Relaxed crystal structures

NaCuC2 (P4/mmm), relaxed in r2SCAN:
{"group": "P4/mmm", "cell": {"a": 3.726, "c": 4.913}, "sites": [["Na", "1a", 0, 0, 0], ["Cu", "1d", 0.5, 0.5, 0.5], ["C", "2h", 0.5, 0.5, 0.1266]]}

Na3CuC4 (R-3m), relaxed in r2SCAN:
{"group": "R-3m", "cell": {"a": 4.293, "c": 27.05}, "sites": [["Cu", "3a", 0, 0, 0], ["Na", "3b", 0, 0, 0.5], ["Na", "6c", 0, 0, 0.2496], ["C", "6c", 0, 0, 0.068], ["C", "6c", 0, 0, 0.1143]]}

Na3CuC4 (I-4m2), relaxed in r2SCAN:
{"group": "I-4m2", "cell": {"a": 3.719, "c": 19.609}, "sites": [["Cu", "2a", 0, 0, 0], ["Na", "2c", 0, 0.5, 0.25], ["Na", "4e", 0, 0, 0.39], ["C", "4e", 0, 0, 0.0941], ["C", "4e", 0, 0, 0.1578]]}

KNa2CuC4 (R-3m), relaxed in r2SCAN:
{"group": "R-3m", "cell": {"a": 4.343, "c": 29.629}, "sites": [["Cu", "3a", 0, 0, 0], ["K", "3b", 0, 0, 0.5], ["Na", "6c", 0, 0, 0.2607], ["C", "6c", 0, 0, 0.0621], ["C", "6c", 0, 0, 0.1044]]}

NaSrCuC4 (R3m), relaxed in r2SCAN:
{"group": "R3m", "cell": {"a": 4.325, "c": 26.261}, "sites": [["Cu", "3a", 0, 0, 0], ["Sr", "3a", 0, 0, 0.4827], ["Na", "3a", 0, 0, 0.2603], ["C", "3a", 0, 0, 0.0698], ["C", "3a", 0, 0, 0.1172], ["C", "3a", 0, 0, 0.93], ["C", "3a", 0, 0, 0.8822]]}

Na3CuC4 (R32), relaxed in r2SCAN:
{"group": "R32", "cell": {"a": 6.918, "c": 9.957}, "sites": [["Cu", "3a", 0, 0, 0], ["Na", "9e", 0.2632, 0, 0.5], ["C", "6c", 0, 0, 0.1845], ["C", "6c", 0, 0, 0.3101]]}

NaSrCuC4 (Cm), relaxed in r2SCAN:
{"group": "Cm", "cell": {"a": 7.159, "b": 4.639, "c": 7.136, "beta": 91.19}, "sites": [["Na", "2a", 0, 0, 0], ["Sr", "2a", 0.3514, 0, 0.415], ["Cu", "2a", 0.5997, 0, 0.7787], ["C", "2a", 0.6488, 0, 0.0429], ["C", "2a", 0.692, 0, 0.2146], ["C", "4b", 0.0518, 0.1349, 0.6564]]}

Na3CuC4 (R3m), relaxed in r2SCAN:
{"group": "R3m", "cell": {"a": 4.317, "c": 29.463}, "sites": [["Cu", "3a", 0, 0, 0], ["Na", "3a", 0, 0, 0.1869], ["Na", "3a", 0, 0, 0.603], ["Na", "3a", 0, 0, 0.7545], ["C", "3a", 0, 0, 0.0623], ["C", "3a", 0, 0, 0.1046], ["C", "3a", 0, 0, 0.9374], ["C", "3a", 0, 0, 0.8949]]}
